Relaxed structures from a DFT study of Ge(OEt)4 adsorbed on α-cristobalite SiO2(101) with 4.9 single silanols per nm²

They can include metastable forms and reference structures, such as a clean host or a free molecule. Learned potentials proposed many of the starting structures, and made any amorphous part.

A slab (C8GeH36O68Si32), relaxed in r2SCAN+rVV10 with the first 40 atoms held:
145
Lattice="12.8567 0 0 -2.0524 12.6918 0 0 0 32" pbc="T T F"
H 7.08 2.814 5
H 3.353 5.987 5
H -0.375 9.16 5
H 8.755 12.333 5
H 1.73 0.184 5.474
H 10.859 3.357 5.474
H 7.132 6.53 5.474
H 3.405 9.703 5.474
O 5.86 1.102 6.332
O 2.133 4.275 6.332
O 11.262 7.448 6.332
O 7.535 10.621 6.332
Si 6.589 2.542 6.355
Si 2.862 5.715 6.355
Si -0.866 8.888 6.355
Si 8.264 12.061 6.355
Si 2.254 0.294 6.843
O 9.267 0.518 6.773
Si 11.383 3.467 6.843
O 5.539 3.691 6.773
Si 7.656 6.64 6.843
O 1.812 6.864 6.773
Si 3.929 9.813 6.843
O 10.941 10.037 6.773
O 0 2.816 6.898
O 9.129 5.989 6.898
O 5.402 9.162 6.898
O 1.675 12.335 6.898
Si 5.232 0.017 7.345
O 2.383 1.84 7.29
Si 1.505 3.19 7.345
O 11.512 5.013 7.29
Si 10.634 6.363 7.345
O 7.785 8.186 7.29
Si 6.907 9.536 7.345
O 4.058 11.358 7.29
O 7.806 2.577 7.414
O 4.078 5.75 7.414
O 0.351 8.923 7.414
O 9.48 12.096 7.414
Si 1.651 8.066 7.849
Si 10.777 11.239 7.848
Si 9.107 1.719 7.852
O 10.408 2.676 7.863
Si 5.375 4.889 7.85
O 6.679 5.844 7.866
O 2.954 9.019 7.866
O -0.773 12.19 7.865
O 5.291 0.668 8.816
O 1.551 3.835 8.822
O 10.652 6.988 8.836
O 6.895 10.162 8.835
O 8.938 1.137 9.348
O 5.156 4.294 9.335
O 1.45 7.495 9.348
O 10.557 10.671 9.343
O 0.141 2.124 10.213
O 1.833 11.65 10.205
Si 4.648 0.386 10.261
Si 0.902 3.552 10.264
O 9.216 5.338 10.286
Si 10.012 6.746 10.297
O 5.556 8.486 10.345
Si 6.304 9.925 10.32
O 3.588 1.561 10.593
O -0.132 4.738 10.622
O 9.021 7.962 10.667
O 5.275 11.11 10.704
Si -1.739 10.85 10.849
Si 9.441 1.351 10.874
Si 5.675 4.465 10.858
Si 1.964 7.679 10.871
O 7.146 3.83 11.027
O -0.267 10.202 10.97
O 10.918 0.734 11.1
O 3.427 7.031 11.067
O 9.56 2.918 11.244
O 5.79 6.02 11.263
O 2.094 9.236 11.285
Si 1.257 10.621 11.31
O -1.605 12.409 11.261
O 5.796 0.418 11.391
Si 12.464 1.094 11.351
O 2.062 3.564 11.395
Si 8.663 4.258 11.365
O 11.193 6.724 11.41
Si 4.969 7.408 11.399
O 7.521 9.973 11.38
Si 3.374 2.679 11.74
O 8.405 0.581 11.837
O 4.648 3.67 11.831
Si -0.336 5.872 11.758
O 0.923 6.888 11.83
Si 8.823 9.114 11.796
Si 5.077 12.283 11.815
O 10.129 10.068 11.857
O 1.412 11.391 12.738
O -0.178 1.797 12.812
O 8.711 4.874 12.864
O 5.177 8.026 12.88
H 0.732 1.778 13.141
H 3.357 1.033 13.243
O 3.036 1.94 13.157
H -0.481 4.207 13.236
O -0.558 5.169 13.21
H 9.553 5.199 13.197
H -0.734 8.544 13.317
O 8.641 8.485 13.279
O 4.919 11.713 13.317
H 7.777 8.098 13.457
H 1.228 10.781 13.482
H 4.529 7.752 13.563
H 4.106 11.26 13.572
H 2.263 5.801 13.695
H 4.683 5.221 14.097
O 0.963 9.218 14.227
C -0.389 8.697 14.341
O 3.235 7.358 14.649
H -1.265 10.646 14.556
C 2.751 5.99 14.654
H 3.598 4.027 14.802
H -0.37 7.727 14.844
C 3.924 5.066 14.866
H 5.374 9.726 14.935
H 10.554 9.314 15.06
C -1.274 9.679 15.065
Ge 2.265 8.697 15.269
O 3.362 10.058 15.278
H 2.005 5.874 15.447
H 4.382 5.229 15.843
C 4.71 9.872 15.789
H 5.058 11.98 15.937
H -0.944 9.815 16.096
H 4.758 8.972 16.412
C 5.1 11.097 16.575
O 1.512 8.278 16.796
H 6.123 10.99 16.941
H 3.875 6.991 17.39
H 4.437 11.244 17.43
C 2.269 8.298 18.014
H 2.505 6.161 18.14
H 2.882 9.206 18.062
C 3.122 7.059 18.178
H 1.528 8.362 18.814
H 3.64 7.083 19.14

A slab (C8GeH36O68Si32), relaxed in r2SCAN+rVV10 with the first 40 atoms held:
145
Lattice="12.8567 0 0 -2.0524 12.6918 0 0 0 32" pbc="T T F"
H 7.08 2.814 5
H 3.353 5.987 5
H -0.375 9.16 5
H 8.755 12.333 5
H 1.73 0.184 5.474
H 10.859 3.357 5.474
H 7.132 6.53 5.474
H 3.405 9.703 5.474
O 5.86 1.102 6.332
O 2.133 4.275 6.332
O 11.262 7.448 6.332
O 7.535 10.621 6.332
Si 6.589 2.542 6.355
Si 2.862 5.715 6.355
Si -0.866 8.888 6.355
Si 8.264 12.061 6.355
Si 2.254 0.294 6.843
O 9.267 0.518 6.773
Si 11.383 3.467 6.843
O 5.539 3.691 6.773
Si 7.656 6.64 6.843
O 1.812 6.864 6.773
Si 3.929 9.813 6.843
O 10.941 10.037 6.773
O 0 2.816 6.898
O 9.129 5.989 6.898
O 5.402 9.162 6.898
O 1.675 12.335 6.898
Si 5.232 0.017 7.345
O 2.383 1.84 7.29
Si 1.505 3.19 7.345
O 11.512 5.013 7.29
Si 10.634 6.363 7.345
O 7.785 8.186 7.29
Si 6.907 9.536 7.345
O 4.058 11.358 7.29
O 7.806 2.577 7.414
O 4.078 5.75 7.414
O 0.351 8.923 7.414
O 9.48 12.096 7.414
Si 9.11 1.72 7.849
Si 10.774 11.237 7.848
O 10.407 2.68 7.862
Si 5.379 4.892 7.85
O 6.679 5.849 7.863
Si 1.651 8.066 7.854
O 2.954 9.02 7.864
O -0.775 12.187 7.866
O 5.24 0.636 8.84
O 1.532 3.839 8.818
O 10.667 7.008 8.822
O 6.92 10.169 8.828
O 8.956 1.146 9.35
O 5.205 4.301 9.345
O 10.514 10.66 9.332
O 1.465 7.498 9.358
O 0.112 2.149 10.238
O 9.181 5.367 10.227
Si 4.595 0.401 10.303
Si 0.871 3.579 10.26
Si 9.989 6.77 10.259
O 5.462 8.555 10.297
Si 6.269 9.959 10.286
O 1.74 11.687 10.284
O -0.163 4.776 10.596
O 8.981 7.98 10.597
O 5.282 11.189 10.617
O 3.605 1.631 10.653
Si 11.057 10.84 10.844
Si 9.441 1.387 10.876
Si 5.681 4.538 10.874
Si 1.935 7.698 10.896
O -0.338 10.177 10.951
O 3.405 7.081 11.143
O 10.903 0.769 11.159
O 9.559 2.961 11.224
O 7.148 3.918 11.152
O 5.802 6.11 11.211
O -1.643 12.4 11.233
O 2.043 9.258 11.303
O 5.763 0.397 11.424
Si 12.465 1.101 11.376
O 2.031 3.618 11.382
Si 8.696 4.314 11.363
O 11.143 6.761 11.395
Si 4.949 7.47 11.391
O 7.447 9.968 11.394
Si 1.162 10.616 11.361
Si -0.388 5.901 11.74
O 8.368 0.655 11.829
Si 3.357 2.776 11.776
O 4.632 3.777 11.84
O 0.88 6.899 11.835
Si 8.755 9.094 11.753
O 10.036 10.077 11.844
Si 5.082 12.303 11.78
O -0.122 1.763 12.842
O 8.924 4.983 12.837
O 1.158 11.284 12.826
O 5.128 8.064 12.893
H 0.797 1.724 13.15
O 3.005 2.151 13.225
H 9.839 4.966 13.152
O -0.731 5.175 13.161
H 6.029 8.274 13.172
O 8.416 8.362 13.168
H 6.227 2.185 13.283
H -0.345 4.305 13.31
H 8.717 7.454 13.277
O 5.041 11.648 13.254
H 1.813 11.078 13.519
H 4.281 11.132 13.558
H 3.703 1.642 13.694
H 2.961 8.429 14.061
H 1.257 8.885 14.291
C 6.183 1.962 14.35
O 5.087 1.021 14.506
H 7.12 1.475 14.629
H 0.147 12.502 14.685
C 2.19 8.645 14.802
H 5.001 3.681 14.868
O 2.887 10.951 14.89
H 6.749 3.928 14.971
C 5.943 3.214 15.157
H 2.028 7.744 15.396
H 0.837 0.598 15.483
H 6.251 12.397 15.536
C 1.749 0.022 15.658
C 2.623 9.773 15.703
Ge 3.095 12.494 15.776
H 5.501 10.84 15.854
H 2.986 1.738 16.09
H -0.585 11.766 16.121
H 5.918 2.993 16.227
H 3.54 9.516 16.242
C 5.748 11.805 16.305
H 1.85 10.021 16.435
C 2.686 0.794 16.558
O 4.548 12.482 16.73
O 3.851 0.029 16.917
H 7.556 11.132 17.233
H 2.205 1.032 17.509
C 6.626 11.626 17.518
H 6.869 12.593 17.96
H 6.125 11.019 18.273

A slab (C8GeH36O68Si32), relaxed in r2SCAN+rVV10 with the first 40 atoms held:
145
Lattice="12.8567 0 0 -2.0524 12.6918 0 0 0 32" pbc="T T F"
H 7.08 2.814 5
H 3.353 5.987 5
H -0.375 9.16 5
H 8.755 12.333 5
H 1.73 0.184 5.474
H 10.859 3.357 5.474
H 7.132 6.53 5.474
H 3.405 9.703 5.474
O 5.86 1.102 6.332
O 2.133 4.275 6.332
O 11.262 7.448 6.332
O 7.535 10.621 6.332
Si 6.589 2.542 6.355
Si 2.862 5.715 6.355
Si -0.866 8.888 6.355
Si 8.264 12.061 6.355
Si 2.254 0.294 6.843
O 9.267 0.518 6.773
Si 11.383 3.467 6.843
O 5.539 3.691 6.773
Si 7.656 6.64 6.843
O 1.812 6.864 6.773
Si 3.929 9.813 6.843
O 10.941 10.037 6.773
O 0 2.816 6.898
O 9.129 5.989 6.898
O 5.402 9.162 6.898
O 1.675 12.335 6.898
Si 5.232 0.017 7.345
O 2.383 1.84 7.29
Si 1.505 3.19 7.345
O 11.512 5.013 7.29
Si 10.634 6.363 7.345
O 7.785 8.186 7.29
Si 6.907 9.536 7.345
O 4.058 11.358 7.29
O 7.806 2.577 7.414
O 4.078 5.75 7.414
O 0.351 8.923 7.414
O 9.48 12.096 7.414
Si 1.644 8.065 7.847
Si 10.785 11.24 7.848
Si 9.105 1.717 7.853
O 10.407 2.674 7.864
Si 5.377 4.891 7.853
O 6.68 5.846 7.865
O 2.953 9.013 7.866
O -0.774 12.2 7.862
O 5.255 0.677 8.81
O 1.545 3.839 8.82
O 10.645 6.988 8.832
O 6.921 10.152 8.845
O 8.926 1.124 9.347
O 1.38 7.495 9.334
O 10.639 10.665 9.348
O 5.185 4.312 9.35
O 0.076 2.177 10.211
O 1.83 11.645 10.234
Si 4.613 0.398 10.255
Si 0.872 3.585 10.256
O 9.209 5.361 10.313
Si 10.008 6.771 10.297
O 5.493 8.487 10.268
Si 6.287 9.899 10.312
O 3.559 1.571 10.608
O -0.144 4.786 10.601
O 9.024 7.998 10.643
O 5.28 11.111 10.685
Si 1.934 7.657 10.843
Si 9.42 1.341 10.875
Si 5.669 4.494 10.885
O 3.397 6.992 10.926
Si -1.726 10.899 10.873
O 10.894 0.73 11.121
O 7.14 3.877 11.112
O -0.259 10.284 11.148
O 9.534 2.91 11.228
O -1.603 12.471 11.23
O 5.794 0.46 11.349
Si 12.437 1.131 11.35
O 5.775 6.053 11.299
Si 4.901 7.415 11.333
O 2.096 9.21 11.26
O 2.028 3.578 11.39
Si 8.679 4.271 11.392
O 11.193 6.778 11.399
O 7.445 9.893 11.446
Si 1.302 10.612 11.376
Si 3.344 2.707 11.743
O 4.622 3.694 11.832
Si -0.36 5.9 11.758
O 0.924 6.882 11.843
Si 8.828 9.116 11.805
O 10.06 10.164 11.82
Si 5.038 12.284 11.78
O 8.39 0.56 11.85
O -0.205 1.817 12.819
O 4.912 8.066 12.808
O 1.564 11.291 12.838
O 8.826 4.854 12.902
H 0.706 1.796 13.144
H 2.495 11.331 13.114
O 2.996 1.993 13.169
H 9.712 5.116 13.181
O -0.681 5.169 13.177
O 4.6 11.706 13.224
H 3.357 1.11 13.312
H -0.425 4.243 13.259
O 8.797 8.476 13.278
H 5.604 7.804 13.447
H 7.979 8.213 13.732
H 5.202 11.212 13.822
H 7.861 10.944 13.905
H 5.242 5.501 14.215
H 1.407 8.463 14.333
H 3.651 9.538 14.282
H 2.707 7.274 14.463
H 8.794 0.375 14.622
H 7.648 5.978 14.668
O 6.652 7.748 14.807
C 7.511 11.083 14.93
C 2.217 8.105 14.972
O 6.178 10.503 15.016
H 10.476 0.31 15.15
C 5.61 5.57 15.241
C 3.197 9.223 15.223
C 6.873 6.394 15.311
C 7.439 12.548 15.281
H 5.819 4.556 15.587
H 8.189 10.541 15.595
H 2.708 10.086 15.684
H 4.82 5.992 15.866
H 1.787 7.747 15.908
Ge 5.913 8.982 15.861
O 4.215 8.766 16.152
H 9.172 0 16.314
H 7.256 6.467 16.331
O 6.77 8.818 17.373
H 5.385 11.161 17.822
H 7.025 11.254 18.491
C 6.149 9.288 18.582
C 6.042 10.796 18.616
H 5.164 8.827 18.695
H 6.79 8.926 19.388
H 5.626 11.124 19.571

A slab (C8GeH36O68Si32), relaxed in r2SCAN+rVV10 with the first 40 atoms held:
145
Lattice="12.8567 0 0 -2.0524 12.6918 0 0 0 32" pbc="T T F"
H 7.08 2.814 5
H 3.353 5.987 5
H -0.375 9.16 5
H 8.755 12.333 5
H 1.73 0.184 5.474
H 10.859 3.357 5.474
H 7.132 6.53 5.474
H 3.405 9.703 5.474
O 5.86 1.102 6.332
O 2.133 4.275 6.332
O 11.262 7.448 6.332
O 7.535 10.621 6.332
Si 6.589 2.542 6.355
Si 2.862 5.715 6.355
Si -0.866 8.888 6.355
Si 8.264 12.061 6.355
Si 2.254 0.294 6.843
O 9.267 0.518 6.773
Si 11.383 3.467 6.843
O 5.539 3.691 6.773
Si 7.656 6.64 6.843
O 1.812 6.864 6.773
Si 3.929 9.813 6.843
O 10.941 10.037 6.773
O 0 2.816 6.898
O 9.129 5.989 6.898
O 5.402 9.162 6.898
O 1.675 12.335 6.898
Si 5.232 0.017 7.345
O 2.383 1.84 7.29
Si 1.505 3.19 7.345
O 11.512 5.013 7.29
Si 10.634 6.363 7.345
O 7.785 8.186 7.29
Si 6.907 9.536 7.345
O 4.058 11.358 7.29
O 7.806 2.577 7.414
O 4.078 5.75 7.414
O 0.351 8.923 7.414
O 9.48 12.096 7.414
Si 9.109 1.72 7.848
Si 10.773 11.237 7.848
O 10.407 2.679 7.863
Si 5.379 4.892 7.85
O 6.679 5.849 7.863
Si 1.651 8.066 7.855
O 2.954 9.019 7.863
O -0.775 12.187 7.866
O 5.236 0.637 8.839
O 1.536 3.833 8.822
O 10.664 7.007 8.823
O 6.927 10.17 8.826
O 8.947 1.146 9.349
O 5.205 4.304 9.346
O 10.51 10.658 9.33
O 1.468 7.503 9.361
O 0.114 2.143 10.238
O 9.195 5.352 10.229
Si 4.593 0.395 10.302
Si 0.879 3.57 10.266
Si 9.993 6.761 10.262
O 5.474 8.538 10.283
Si 6.272 9.947 10.279
O 1.743 11.679 10.286
O -0.154 4.768 10.602
O 8.977 7.963 10.608
O 5.273 11.169 10.606
O 3.603 1.621 10.662
Si 11.056 10.833 10.842
Si 9.44 1.374 10.874
Si 5.683 4.533 10.875
Si 1.938 7.702 10.9
O -0.339 10.17 10.942
O 10.903 0.755 11.14
O 7.152 3.914 11.146
O 3.409 7.087 11.144
O 9.556 2.944 11.237
O 5.803 6.102 11.225
O -1.642 12.392 11.232
O 2.042 9.26 11.315
O 5.77 0.393 11.413
Si 12.463 1.092 11.371
O 2.035 3.602 11.393
Si 8.699 4.304 11.365
O 11.151 6.756 11.394
Si 4.956 7.468 11.389
O 7.445 9.961 11.392
Si 1.155 10.617 11.367
Si -0.381 5.896 11.742
O 8.374 0.629 11.828
Si 3.362 2.764 11.789
O 4.638 3.767 11.84
O 0.887 6.895 11.837
Si 8.753 9.088 11.754
O 10.035 10.069 11.841
Si 5.082 12.287 11.764
O -0.142 1.754 12.84
O 8.924 4.974 12.839
O 1.13 11.289 12.827
O 5.145 8.082 12.882
H 0.763 1.686 13.178
O 3.029 2.144 13.243
H 6.29 2.14 13.224
H 9.84 4.958 13.154
O -0.727 5.174 13.165
H 6.052 8.262 13.165
O 8.406 8.368 13.175
O 5.024 11.624 13.238
H -0.337 4.306 13.319
H 8.722 7.466 13.297
H 4.311 11.015 13.476
H 1.796 11.108 13.518
H 3.725 1.633 13.708
H 1.382 8.797 14.086
H 3.091 8.331 14.221
C 6.26 1.962 14.3
O 5.169 1.031 14.519
H 7.204 1.496 14.588
H 5.072 3.692 14.768
H 6.82 3.963 14.799
C 2.196 8.598 14.784
O 2.905 10.902 14.847
C 6.03 3.25 15.05
H 6.241 12.358 15.18
H 1.906 7.742 15.397
H 5.402 10.029 15.423
C 2.452 9.787 15.673
Ge 3.236 12.43 15.706
H 7.095 10.139 15.892
H 6.042 3.087 16.13
H 1.549 10.098 16.203
C 6.084 10.454 16.161
C 6.008 11.963 16.17
H 3.23 9.568 16.41
H 3.64 1.929 16.57
O 4.724 12.446 16.617
O 1.895 12.576 16.817
H 6.719 12.379 16.887
H 5.844 10.047 17.145
C 3.616 1.17 17.36
H 2.582 1.082 17.701
H 5.566 1.629 18.171
C 4.529 1.552 18.505
H 4.228 2.515 18.921
H 4.485 0.801 19.295

A slab (C8GeH36O68Si32), relaxed in r2SCAN+rVV10 with the first 40 atoms held:
145
Lattice="12.8567 0 0 -2.0524 12.6918 0 0 0 32" pbc="T T F"
H 7.08 2.814 5
H 3.353 5.987 5
H -0.375 9.16 5
H 8.755 12.333 5
H 1.73 0.184 5.474
H 10.859 3.357 5.474
H 7.132 6.53 5.474
H 3.405 9.703 5.474
O 5.86 1.102 6.332
O 2.133 4.275 6.332
O 11.262 7.448 6.332
O 7.535 10.621 6.332
Si 6.589 2.542 6.355
Si 2.862 5.715 6.355
Si -0.866 8.888 6.355
Si 8.264 12.061 6.355
Si 2.254 0.294 6.843
O 9.267 0.518 6.773
Si 11.383 3.467 6.843
O 5.539 3.691 6.773
Si 7.656 6.64 6.843
O 1.812 6.864 6.773
Si 3.929 9.813 6.843
O 10.941 10.037 6.773
O 0 2.816 6.898
O 9.129 5.989 6.898
O 5.402 9.162 6.898
O 1.675 12.335 6.898
Si 5.232 0.017 7.345
O 2.383 1.84 7.29
Si 1.505 3.19 7.345
O 11.512 5.013 7.29
Si 10.634 6.363 7.345
O 7.785 8.186 7.29
Si 6.907 9.536 7.345
O 4.058 11.358 7.29
O 7.806 2.577 7.414
O 4.078 5.75 7.414
O 0.351 8.923 7.414
O 9.48 12.096 7.414
Si 9.108 1.72 7.853
O 10.407 2.678 7.864
Si 5.377 4.893 7.854
O 6.68 5.847 7.864
Si 1.65 8.064 7.853
O 2.952 9.02 7.863
Si 10.778 11.237 7.852
O -0.775 12.191 7.864
O 5.235 0.645 8.834
O 1.513 3.851 8.81
O 10.658 7.01 8.822
O 6.929 10.177 8.823
O 1.462 7.48 9.348
O 10.571 10.661 9.347
O 8.939 1.148 9.356
O 5.187 4.331 9.359
O 0.085 2.177 10.244
O 9.19 5.354 10.229
O 5.45 8.526 10.236
Si 4.572 0.435 10.29
Si 0.847 3.607 10.251
Si 9.977 6.771 10.258
Si 6.245 9.938 10.258
O 1.726 11.715 10.301
O 3.578 1.662 10.624
O -0.189 4.803 10.583
O 8.958 7.979 10.586
O 5.233 11.153 10.582
Si 9.401 1.369 10.894
Si 5.654 4.548 10.896
Si 1.921 7.702 10.886
Si 11.048 10.868 10.882
O 7.129 3.944 11.147
O -0.345 10.236 11.111
O 10.874 0.783 11.181
O 3.393 7.098 11.154
O 2.037 9.27 11.243
O 9.496 2.937 11.27
O 5.773 6.115 11.273
O -1.679 12.433 11.251
O 5.747 0.44 11.408
Si 12.434 1.138 11.391
O 2.023 3.669 11.352
Si 8.676 4.321 11.373
O 11.127 6.787 11.397
Si 4.936 7.49 11.381
O 7.399 9.954 11.393
Si 1.191 10.638 11.395
Si -0.406 5.92 11.739
Si 8.723 9.093 11.741
Si 5.02 12.265 11.742
O 8.338 0.579 11.826
Si 3.319 2.79 11.766
O 0.865 6.916 11.829
O 9.989 10.095 11.834
O 4.616 3.762 11.854
O -0.151 1.814 12.848
O 8.91 5.016 12.832
O 5.165 8.193 12.838
O 1.323 11.245 12.891
H 0.779 1.83 13.131
O 2.871 2.139 13.166
H 9.819 4.973 13.164
O -0.752 5.19 13.155
H 6.072 8.155 13.174
O 8.375 8.357 13.153
H 4.961 10.596 13.237
H 2.189 11.527 13.208
O 4.737 11.532 13.168
H -0.361 4.324 13.319
H 8.735 7.474 13.293
H 6.776 2.661 13.457
H 3.435 1.611 13.781
H 9.006 1.815 14.102
H 6.599 1.105 14.273
C 6.909 2.145 14.412
H 4.329 4.673 14.355
H 2.582 4.864 14.58
H 0.191 12.569 14.695
C 8.346 2.224 14.869
C 3.561 5.104 14.999
H 3.682 6.19 14.994
O 4.036 0.773 15.085
H 8.623 3.263 15.051
O 6.058 2.805 15.371
C 2.839 0.1 15.581
H 1.729 10.863 15.682
H 8.5 1.654 15.787
H 4.682 12.44 16.082
H 2.27 0.789 16.213
Ge 4.718 2.02 16.164
C 1.137 11.523 16.318
C 3.683 4.569 16.409
O 3.428 3.154 16.465
H 0.221 10.997 16.592
H 4.671 4.797 16.822
H 2.936 5.023 17.064
H 1.697 11.741 17.227
C 4.774 12.293 17.161
H 4.108 11.477 17.445
H 5.801 11.987 17.369
O 5.151 1.312 17.711
H 7.198 1.664 17.68
C 6.494 0.863 17.93
H 6.565 0.685 19.005

The free adsorbate (C8GeH20O4), relaxed in r2SCAN+rVV10:
33
C8GeH20O4
Ge -0.401 0.042 -0.398
C 2.207 3.084 0.21
C 1.822 1.654 -0.081
O 0.389 1.579 -0.097
H 1.81 3.748 -0.558
H 1.81 3.399 1.175
H 3.294 3.186 0.23
H 2.224 1.328 -1.045
H 2.226 0.981 0.685
C -2.962 1.99 -0.914
C -2.93 0.543 -1.357
O -1.602 0.098 -1.666
H -3.992 2.313 -0.751
H -2.508 2.634 -1.668
H -2.416 2.124 0.024
H -3.368 -0.103 -0.591
H -3.498 0.41 -2.28
C 0.394 -1.38 2.586
C -0.63 -0.295 2.32
O -1.269 -0.463 1.051
H 1.198 -1.348 1.848
H -0.074 -2.364 2.539
H 0.834 -1.254 3.578
H -1.429 -0.331 3.064
H -0.167 0.697 2.379
C 1.744 -3.226 -1.402
C 0.487 -2.42 -1.185
O 0.867 -1.067 -0.893
H 2.325 -2.81 -2.227
H 1.494 -4.261 -1.641
H 2.365 -3.217 -0.505
H -0.147 -2.437 -2.078
H -0.096 -2.833 -0.352
